Relaxed structures from a DFT study of these cases:
- triethylaluminium adsorbed on a full inhibitor layer of aniline (bound by aniline → C6H6N* + ½ H2; 1.9 per nm²) on bare Ru(0001)
- the reaction AlEt3 → AlEt2* + Et* (AlEt3 = triethylaluminium) at a full inhibitor layer of aniline (bound by aniline → C6H6N* + ½ H2; 1.9 per nm²) on bare Ru(0001)
- the reaction [C6H5N]H* + AlEt3 → [C6H5N]AlEt2* + C2H6 (AlEt3 = triethylaluminium) at a full inhibitor layer of aniline (bound by aniline → C6H6N* + ½ H2; 1.9 per nm²) on bare Ru(0001)
- triethylaluminium adsorbed on a full inhibitor layer of aniline (bound by aniline → C6H6N* + ½ H2; 1.9 per nm²), less one molecule per cell, on bare Ru(0001)
- the reaction AlEt3 → AlEt2* + Et* (AlEt3 = triethylaluminium) at a full inhibitor layer of aniline (bound by aniline → C6H6N* + ½ H2; 1.9 per nm²), less one molecule per cell, on bare Ru(0001)

They can include metastable forms and reference structures, such as a clean host or a free molecule. Learned potentials proposed many of the starting structures, and made any amorphous part.

A slab (AlC22H27N3Ru100), relaxed in r2SCAN+rVV10 with the first 50 atoms held:
153
Lattice="13.485 0 0 -6.7425 11.6784 0 0 0 25" pbc="T T F"
Ru 0 1.557 6
Ru 2.697 1.557 6
Ru 5.394 1.557 6
Ru 8.091 1.557 6
Ru 10.788 1.557 6
Ru -1.349 3.893 6
Ru 1.348 3.893 6
Ru 4.045 3.893 6
Ru 6.742 3.893 6
Ru 9.439 3.893 6
Ru -2.697 6.229 6
Ru 0 6.229 6
Ru 2.697 6.229 6
Ru 5.394 6.229 6
Ru 8.091 6.229 6
Ru -4.046 8.564 6
Ru -1.349 8.564 6
Ru 1.348 8.564 6
Ru 4.045 8.564 6
Ru 6.742 8.564 6
Ru -5.394 10.9 6
Ru -2.697 10.9 6
Ru 0 10.9 6
Ru 2.697 10.9 6
Ru 5.394 10.9 6
Ru 1.348 0.779 8.126
Ru 4.045 0.779 8.126
Ru 6.742 0.779 8.126
Ru 9.439 0.779 8.126
Ru 12.136 0.779 8.126
Ru 0 3.114 8.126
Ru 2.697 3.114 8.126
Ru 5.394 3.114 8.126
Ru 8.091 3.114 8.126
Ru 10.788 3.114 8.126
Ru -1.349 5.45 8.126
Ru 1.348 5.45 8.126
Ru 4.045 5.45 8.126
Ru 6.742 5.45 8.126
Ru 9.439 5.45 8.126
Ru -2.697 7.786 8.126
Ru 0 7.786 8.126
Ru 2.697 7.786 8.126
Ru 5.394 7.786 8.126
Ru 8.091 7.786 8.126
Ru -4.046 10.121 8.126
Ru -1.349 10.121 8.126
Ru 1.348 10.121 8.126
Ru 4.045 10.121 8.126
Ru 6.742 10.121 8.126
Ru 2.689 1.565 10.234
Ru -1.346 3.893 10.236
Ru 1.351 3.9 10.246
Ru 6.75 3.878 10.239
Ru 9.438 3.895 10.227
Ru 5.4 6.229 10.223
Ru -1.346 8.554 10.235
Ru 4.047 8.568 10.248
Ru 6.751 8.56 10.247
Ru -2.695 10.903 10.221
Ru 5.4 10.904 10.249
Ru 5.398 1.55 10.262
Ru -0.002 1.555 10.26
Ru 8.104 1.559 10.277
Ru 10.791 1.561 10.267
Ru 4.052 3.893 10.251
Ru -2.7 6.233 10.259
Ru 0.005 6.214 10.266
Ru 2.703 6.234 10.257
Ru 8.086 6.233 10.273
Ru -4.042 8.562 10.265
Ru 1.351 8.565 10.259
Ru -5.386 10.902 10.254
Ru 0.003 10.903 10.253
Ru 2.702 10.911 10.253
Ru 12.185 0.737 12.29
Ru 1.35 0.775 12.295
Ru 4.016 0.831 12.325
Ru 0.045 3.082 12.347
Ru 2.705 3.123 12.271
Ru 5.419 3.113 12.291
Ru 8.118 3.127 12.301
Ru 10.786 3.121 12.347
Ru 4.058 5.438 12.317
Ru 6.783 5.399 12.335
Ru 9.445 5.446 12.29
Ru -1.36 5.501 12.342
Ru -2.681 7.785 12.29
Ru 0.03 7.801 12.273
Ru 2.677 7.83 12.29
Ru 5.394 7.823 12.319
Ru -4.048 10.125 12.318
Ru -1.324 10.085 12.318
Ru 1.382 10.08 12.286
Ru 4.069 10.13 12.272
Ru 6.725 10.157 12.279
Ru 6.731 0.771 12.358
Ru 9.459 0.752 12.407
Ru 1.382 5.483 12.351
Ru 8.11 7.792 12.353
H 3.868 11.566 14.259
C 5.401 0.05 14.408
C 2.898 0.074 14.423
N 6.566 0.697 14.397
C -1.003 2.614 14.436
C -2.367 4.674 14.443
C 5.555 4.851 14.428
C 4.319 6.973 14.413
C 6.806 7.002 14.444
C -2.662 9.601 14.433
C 4.141 0.787 14.46
Al 8.11 1.654 14.494
C 11.185 3.242 14.47
C 0.197 3.384 14.473
C 0.112 4.834 14.454
C -1.186 5.478 14.491
N 1.271 5.535 14.5
C 4.301 5.541 14.467
C 6.8 5.554 14.481
C 5.546 7.718 14.453
N 7.964 7.719 14.494
C -3.897 10.321 14.474
C -1.388 10.267 14.452
H 1.99 0.615 14.7
H 12.537 1.568 14.736
H 5.567 3.792 14.694
H 10.173 5.131 14.738
H 1.074 6.515 14.709
H 3.402 7.498 14.687
H -2.689 8.548 14.719
H 1.87 9.999 14.674
C 9.681 0.228 14.755
H 8.73 7.1 14.76
H -4.78 9.815 14.845
H 4.176 1.791 14.871
H 1.112 2.964 14.881
H 7.674 5.049 14.879
H 3.413 5.055 14.854
H -1.234 6.486 14.895
H 5.554 8.721 14.869
H -0.527 9.764 14.878
H 10.387 2.727 14.979
C 2.28 10.697 15.423
H 10.093 0.896 15.527
H 3.005 10.125 16.016
H 1.451 10.974 16.077
C 8.104 2.736 16.176
H 7.148 3.272 16.182
H 8.873 3.515 16.218
C 8.179 1.875 17.445
H 7.38 1.13 17.468
H 9.126 1.332 17.52
H 8.084 2.476 18.355

A slab (AlC18H27N2Ru100), relaxed in r2SCAN+rVV10 with the first 50 atoms held:
148
Lattice="13.485 0 0 -6.7425 11.6784 0 0 0 22.5" pbc="T T F"
Ru 0 1.557 6
Ru 2.697 1.557 6
Ru 5.394 1.557 6
Ru 8.091 1.557 6
Ru 10.788 1.557 6
Ru -1.349 3.893 6
Ru 1.348 3.893 6
Ru 4.045 3.893 6
Ru 6.742 3.893 6
Ru 9.439 3.893 6
Ru -2.697 6.229 6
Ru 0 6.229 6
Ru 2.697 6.229 6
Ru 5.394 6.229 6
Ru 8.091 6.229 6
Ru -4.046 8.564 6
Ru -1.349 8.564 6
Ru 1.348 8.564 6
Ru 4.045 8.564 6
Ru 6.742 8.564 6
Ru -5.394 10.9 6
Ru -2.697 10.9 6
Ru 0 10.9 6
Ru 2.697 10.9 6
Ru 5.394 10.9 6
Ru 1.348 0.779 8.126
Ru 4.045 0.779 8.126
Ru 6.742 0.779 8.126
Ru 9.439 0.779 8.126
Ru 12.136 0.779 8.126
Ru 0 3.114 8.126
Ru 2.697 3.114 8.126
Ru 5.394 3.114 8.126
Ru 8.091 3.114 8.126
Ru 10.788 3.114 8.126
Ru -1.349 5.45 8.126
Ru 1.348 5.45 8.126
Ru 4.045 5.45 8.126
Ru 6.742 5.45 8.126
Ru 9.439 5.45 8.126
Ru -2.697 7.786 8.126
Ru 0 7.786 8.126
Ru 2.697 7.786 8.126
Ru 5.394 7.786 8.126
Ru 8.091 7.786 8.126
Ru -4.046 10.121 8.126
Ru -1.349 10.121 8.126
Ru 1.348 10.121 8.126
Ru 4.045 10.121 8.126
Ru 6.742 10.121 8.126
Ru 2.685 1.567 10.239
Ru 10.793 1.563 10.246
Ru 1.344 3.898 10.238
Ru 9.447 3.893 10.246
Ru 5.393 6.228 10.228
Ru -1.348 8.563 10.247
Ru 4.039 8.56 10.242
Ru 6.745 8.556 10.248
Ru -2.695 10.903 10.227
Ru 5.397 10.893 10.219
Ru -0.004 1.57 10.254
Ru 5.397 1.553 10.26
Ru 8.094 1.553 10.254
Ru -1.34 3.888 10.258
Ru 4.051 3.893 10.259
Ru 6.745 3.887 10.259
Ru -2.694 6.23 10.262
Ru 0 6.231 10.254
Ru 2.7 6.238 10.262
Ru 8.086 6.237 10.274
Ru -4.044 8.566 10.262
Ru 1.351 8.571 10.251
Ru -5.39 10.906 10.256
Ru -0.004 10.905 10.263
Ru 2.7 10.909 10.256
Ru 9.466 0.748 12.292
Ru 12.145 0.72 12.279
Ru 1.319 0.795 12.298
Ru 4.025 0.834 12.322
Ru 2.689 3.136 12.269
Ru 5.401 3.115 12.296
Ru 8.118 3.096 12.279
Ru 4.034 5.444 12.34
Ru 6.771 5.412 12.346
Ru -1.339 5.501 12.281
Ru 1.335 5.473 12.291
Ru 9.464 5.459 12.279
Ru -2.661 7.738 12.302
Ru 0.028 7.768 12.287
Ru 2.658 7.829 12.308
Ru 5.384 7.827 12.318
Ru -4.05 10.139 12.317
Ru -1.32 10.087 12.337
Ru 1.402 10.111 12.288
Ru 4.041 10.158 12.285
Ru 6.717 10.159 12.276
Ru 6.773 0.796 12.352
Ru 0.044 3.141 12.439
Ru 10.764 3.142 12.411
Ru 8.108 7.802 12.358
Al 12.103 2.166 14.322
C 5.469 0.049 14.445
C 2.976 0.067 14.415
C 5.568 4.841 14.441
C 4.308 6.961 14.434
C 6.798 7.01 14.445
C -2.575 9.6 14.444
C 4.216 0.781 14.455
N 6.624 0.768 14.491
H 8.285 2.977 14.523
H 10.192 4.663 14.469
H 1.202 5.515 14.484
C 4.303 5.527 14.487
C 6.804 5.562 14.493
C 5.53 7.715 14.452
N 7.949 7.738 14.491
C -3.818 10.313 14.468
C -1.31 10.275 14.487
H 1.577 3.029 14.596
C 0.546 3.417 14.629
C 10.392 3.588 14.614
H 2.069 0.607 14.69
H 5.594 3.787 14.726
H 3.393 7.483 14.717
H -2.59 8.543 14.715
H 7.404 0.164 14.756
H 8.724 7.13 14.76
H 4.244 1.785 14.866
H 3.453 5.021 14.93
H 7.686 5.079 14.902
H 5.53 8.721 14.859
H -4.697 9.81 14.855
H -0.442 9.756 14.882
C 0.558 4.864 15.111
H -0.433 5.326 15.084
C 9.169 2.877 15.182
H 9.323 1.801 15.285
H 11.15 3.665 15.426
H 6.645 11.201 15.368
H 0.154 2.824 15.486
H 11.083 0.455 15.861
C 11.982 1.072 15.98
H 0.955 4.959 16.131
C 13.179 0.155 16.24
H 8.864 3.271 16.16
H 0.606 0.723 16.451
H 11.797 1.705 16.859
H 6.276 11.17 17.096

A slab (AlC18H27N2Ru100), relaxed in r2SCAN+rVV10 with the first 50 atoms held:
148
Lattice="13.485 0 0 -6.7425 11.6784 0 0 0 22.5" pbc="T T F"
Ru 0 1.557 6
Ru 2.697 1.557 6
Ru 5.394 1.557 6
Ru 8.091 1.557 6
Ru 10.788 1.557 6
Ru -1.349 3.893 6
Ru 1.348 3.893 6
Ru 4.045 3.893 6
Ru 6.742 3.893 6
Ru 9.439 3.893 6
Ru -2.697 6.229 6
Ru 0 6.229 6
Ru 2.697 6.229 6
Ru 5.394 6.229 6
Ru 8.091 6.229 6
Ru -4.046 8.564 6
Ru -1.349 8.564 6
Ru 1.348 8.564 6
Ru 4.045 8.564 6
Ru 6.742 8.564 6
Ru -5.394 10.9 6
Ru -2.697 10.9 6
Ru 0 10.9 6
Ru 2.697 10.9 6
Ru 5.394 10.9 6
Ru 1.348 0.779 8.126
Ru 4.045 0.779 8.126
Ru 6.742 0.779 8.126
Ru 9.439 0.779 8.126
Ru 12.136 0.779 8.126
Ru 0 3.114 8.126
Ru 2.697 3.114 8.126
Ru 5.394 3.114 8.126
Ru 8.091 3.114 8.126
Ru 10.788 3.114 8.126
Ru -1.349 5.45 8.126
Ru 1.348 5.45 8.126
Ru 4.045 5.45 8.126
Ru 6.742 5.45 8.126
Ru 9.439 5.45 8.126
Ru -2.697 7.786 8.126
Ru 0 7.786 8.126
Ru 2.697 7.786 8.126
Ru 5.394 7.786 8.126
Ru 8.091 7.786 8.126
Ru -4.046 10.121 8.126
Ru -1.349 10.121 8.126
Ru 1.348 10.121 8.126
Ru 4.045 10.121 8.126
Ru 6.742 10.121 8.126
Ru 2.688 1.561 10.239
Ru -1.336 3.886 10.235
Ru -2.711 6.232 10.233
Ru 0.014 6.22 10.24
Ru 2.7 6.231 10.233
Ru 5.39 6.226 10.227
Ru -1.352 8.557 10.244
Ru 4.043 8.564 10.245
Ru 6.742 8.56 10.249
Ru -2.696 10.899 10.228
Ru 5.396 1.549 10.263
Ru 8.087 1.546 10.256
Ru -0.008 1.567 10.269
Ru 10.802 1.57 10.255
Ru 1.35 3.897 10.252
Ru 4.047 3.888 10.262
Ru 6.738 3.882 10.26
Ru 9.458 3.888 10.252
Ru 8.076 6.231 10.261
Ru -4.049 8.567 10.263
Ru 1.35 8.57 10.257
Ru -5.392 10.902 10.257
Ru -0.002 10.904 10.262
Ru 2.698 10.897 10.265
Ru 5.394 10.903 10.251
Ru 9.475 0.735 12.298
Ru 12.152 0.731 12.292
Ru 1.326 0.778 12.289
Ru 4.033 0.815 12.322
Ru 2.674 3.135 12.285
Ru 5.387 3.11 12.302
Ru 8.147 3.104 12.295
Ru 4.024 5.436 12.342
Ru 6.763 5.412 12.33
Ru -1.377 5.488 12.271
Ru 1.343 5.46 12.309
Ru 9.48 5.472 12.273
Ru -2.668 7.735 12.293
Ru 0.032 7.735 12.293
Ru 2.654 7.81 12.304
Ru 5.388 7.817 12.319
Ru -4.047 10.126 12.323
Ru -1.311 10.07 12.333
Ru 1.391 10.083 12.291
Ru 4.048 10.135 12.292
Ru 6.712 10.155 12.285
Ru 6.764 0.781 12.351
Ru 0.014 3.09 12.425
Ru 10.729 3.118 12.377
Ru 8.104 7.788 12.354
C 9.564 2.896 14.207
H 8.422 3.04 14.203
Al -0.179 4.785 14.326
C 4.217 0.689 14.45
H 9.554 0.681 14.449
C 5.534 4.812 14.441
C 4.307 6.946 14.441
C 6.797 6.96 14.441
C -2.519 9.505 14.446
C -3.753 11.625 14.423
C -1.26 11.656 14.44
N 6.631 0.711 14.48
H -0.022 1.706 14.454
C 4.284 5.515 14.494
C 6.783 5.513 14.483
C 5.539 7.683 14.453
N 7.959 7.669 14.483
C -3.775 10.196 14.475
C -1.271 10.207 14.49
H 2.075 0.465 14.703
H 5.547 3.754 14.714
H 8.73 7.051 14.741
H 3.396 7.477 14.716
H -2.511 8.445 14.709
H 7.411 0.116 14.758
C 0.136 2.735 14.8
H 2.307 2.697 14.814
H 9.885 3.772 14.786
H -4.648 9.672 14.846
H 4.233 1.68 14.89
H 3.41 5.018 14.895
H 7.663 5.013 14.875
H 5.555 8.685 14.867
H -0.388 9.702 14.869
C 9.793 1.617 15.005
H 10.839 1.515 15.296
H 0.554 7.532 15.413
H -0.699 2.882 15.504
C 1.481 2.851 15.52
H 9.164 1.577 15.903
H 1.637 3.842 15.961
C -0.368 5.67 16.087
H -1.404 6.03 16.13
H 1.585 2.122 16.331
C 0.588 6.853 16.273
H 1.626 6.518 16.355
H -0.26 4.96 16.915
H 0.365 7.439 17.169

A slab (AlC18H27N2Ru100), relaxed in r2SCAN+rVV10 with the first 50 atoms held:
148
Lattice="13.485 0 0 -6.7425 11.6784 0 0 0 22.5" pbc="T T F"
Ru 0 1.557 6
Ru 2.697 1.557 6
Ru 5.394 1.557 6
Ru 8.091 1.557 6
Ru 10.788 1.557 6
Ru -1.349 3.893 6
Ru 1.348 3.893 6
Ru 4.045 3.893 6
Ru 6.742 3.893 6
Ru 9.439 3.893 6
Ru -2.697 6.229 6
Ru 0 6.229 6
Ru 2.697 6.229 6
Ru 5.394 6.229 6
Ru 8.091 6.229 6
Ru -4.046 8.564 6
Ru -1.349 8.564 6
Ru 1.348 8.564 6
Ru 4.045 8.564 6
Ru 6.742 8.564 6
Ru -5.394 10.9 6
Ru -2.697 10.9 6
Ru 0 10.9 6
Ru 2.697 10.9 6
Ru 5.394 10.9 6
Ru 1.348 0.779 8.126
Ru 4.045 0.779 8.126
Ru 6.742 0.779 8.126
Ru 9.439 0.779 8.126
Ru 12.136 0.779 8.126
Ru 0 3.114 8.126
Ru 2.697 3.114 8.126
Ru 5.394 3.114 8.126
Ru 8.091 3.114 8.126
Ru 10.788 3.114 8.126
Ru -1.349 5.45 8.126
Ru 1.348 5.45 8.126
Ru 4.045 5.45 8.126
Ru 6.742 5.45 8.126
Ru 9.439 5.45 8.126
Ru -2.697 7.786 8.126
Ru 0 7.786 8.126
Ru 2.697 7.786 8.126
Ru 5.394 7.786 8.126
Ru 8.091 7.786 8.126
Ru -4.046 10.121 8.126
Ru -1.349 10.121 8.126
Ru 1.348 10.121 8.126
Ru 4.045 10.121 8.126
Ru 6.742 10.121 8.126
Ru -0.012 1.55 10.235
Ru 2.688 1.56 10.236
Ru -1.337 3.887 10.246
Ru 1.353 3.911 10.221
Ru 4.059 3.89 10.248
Ru 9.463 3.898 10.244
Ru 5.389 6.23 10.226
Ru -1.345 8.553 10.242
Ru 4.039 8.566 10.243
Ru -2.697 10.898 10.226
Ru 5.396 10.899 10.249
Ru 8.091 1.546 10.251
Ru 5.398 1.552 10.257
Ru 10.803 1.566 10.261
Ru 6.738 3.884 10.254
Ru -2.691 6.215 10.264
Ru 0.008 6.22 10.262
Ru 2.701 6.234 10.253
Ru 8.08 6.233 10.268
Ru -4.046 8.564 10.268
Ru 1.346 8.568 10.269
Ru 6.743 8.563 10.25
Ru -5.388 10.897 10.255
Ru -0.004 10.903 10.265
Ru 2.698 10.897 10.264
Ru 9.472 0.732 12.297
Ru 1.31 0.811 12.302
Ru 4.021 0.837 12.306
Ru 6.756 0.792 12.344
Ru 12.162 0.758 12.301
Ru 0.084 3.074 12.28
Ru 2.649 3.143 12.269
Ru 5.392 3.113 12.295
Ru 8.138 3.114 12.286
Ru 1.337 5.43 12.295
Ru 4.026 5.434 12.334
Ru 6.758 5.419 12.323
Ru 9.45 5.463 12.274
Ru -2.695 7.762 12.281
Ru 0.048 7.772 12.291
Ru 2.662 7.816 12.311
Ru 5.379 7.827 12.319
Ru -4.053 10.134 12.327
Ru -1.324 10.092 12.338
Ru 1.386 10.09 12.297
Ru 4.048 10.148 12.29
Ru 6.714 10.161 12.287
Ru 10.716 3.082 12.436
Ru -1.35 5.501 12.418
Ru 8.098 7.797 12.353
H 8.375 3.037 14.146
C 9.528 2.919 14.255
Al -1.098 3.838 14.281
C 2.89 0.114 14.388
C 5.386 0.096 14.43
H 9.466 0.708 14.446
C 4.135 0.829 14.436
C 5.477 4.846 14.434
H -2.561 6.661 14.378
C 4.279 6.996 14.422
C 6.77 6.981 14.44
N 6.555 0.799 14.47
C 6.738 5.532 14.472
C 4.236 5.563 14.486
C 5.522 7.717 14.452
N 7.941 7.68 14.49
C -2.661 9.653 14.483
C -1.394 10.324 14.489
C -3.9 10.362 14.482
H 1.982 0.665 14.649
C -1.715 5.991 14.611
H 5.479 3.79 14.715
H 3.375 7.542 14.699
H -0.213 7.56 14.711
H 7.312 0.184 14.769
H 4.154 1.836 14.84
H 8.694 7.048 14.765
H -2.683 8.614 14.798
H 9.702 3.775 14.926
H 7.602 5.02 14.885
H 3.357 5.075 14.895
H 5.547 8.721 14.861
H -0.531 9.821 14.912
H -4.786 9.862 14.855
C 9.672 1.622 15.048
H -2.215 5.321 15.34
C -0.619 6.757 15.345
H 10.691 1.492 15.413
H 1.467 2.802 15.55
H 0.232 6.117 15.589
H 8.973 1.577 15.891
C -0.587 3.283 16.116
H -0.929 2.249 16.242
C 0.931 3.324 16.35
H -0.98 7.214 16.274
H 1.313 4.348 16.361
H -1.099 3.865 16.891
H 1.215 2.863 17.301
